Relaxed point defects in Zr3Ge (P42/n)

Each is one defect in a periodic cell, named by the atoms that it adds and removes. Nearby atoms may have rearranged, and its site needn't be the most stable one. Unless it was free, the lattice is the bulk crystal's, which may come from another functional.

One Ge vacancy (Ge15Zr48, net moment 0.7 μB), relaxed in r2SCAN:
63
Lattice="0 0 10.9503 11.1084 0 0 0 11.1084 0" pbc="T T T"
Zr 1.216 2.505 0.205
Zr 4.313 3.08 0.153
Ge 8.78 6.072 0.192
Ge 7.884 10.609 0.214
Zr 3.678 7.153 1.19
Zr 1.877 9.562 1.25
Zr 0.363 6.294 1.338
Zr 5.168 10.349 1.335
Zr 6.314 5.186 1.401
Zr 10.354 0.399 1.515
Zr 7.155 1.883 1.542
Zr 9.477 3.7 1.523
Ge 6.052 7.873 2.529
Ge 10.597 8.776 2.543
Zr 3.038 1.253 2.582
Zr 2.492 4.32 2.561
Ge 5.055 3.241 2.931
Zr 8.635 6.774 2.891
Zr 8.026 9.873 2.899
Zr 1.588 7.401 3.925
Zr 3.948 9.253 3.923
Zr 5.93 0.786 4.133
Zr 10.751 4.745 4.09
Zr 4.76 5.94 4.054
Zr 0.799 10.672 4.096
Zr 9.269 1.587 4.274
Zr 7.43 3.934 4.28
Ge 3.225 0.52 5.269
Ge 2.301 5.03 5.267
Zr 6.782 8.027 5.312
Zr 9.878 8.626 5.324
Zr 4.319 3.079 5.617
Zr 1.179 2.464 5.65
Ge 8.814 6.04 5.663
Ge 7.868 10.609 5.673
Zr 3.683 7.139 6.658
Zr 1.864 9.521 6.678
Zr 0.373 6.318 6.806
Zr 5.175 10.349 6.794
Zr 10.319 0.388 6.886
Zr 6.338 5.169 6.872
Zr 7.139 1.876 7.002
Zr 9.517 3.686 7.033
Zr 2.463 4.318 8.044
Ge 6.059 7.871 8.001
Ge 10.602 8.803 8.019
Zr 3.063 1.233 8.054
Ge 0.501 2.309 8.447
Ge 5.041 3.241 8.405
Zr 8.636 6.781 8.36
Zr 8.026 9.887 8.37
Zr 1.596 7.427 9.39
Zr 3.962 9.254 9.393
Zr 4.767 5.944 9.533
Zr 5.942 0.788 9.629
Zr 10.722 4.777 9.632
Zr 0.776 10.728 9.573
Zr 9.274 1.602 9.849
Zr 7.406 3.965 9.76
Ge 3.241 0.512 10.742
Ge 2.312 5.065 10.733
Zr 6.778 8.043 10.787
Zr 9.881 8.648 10.809
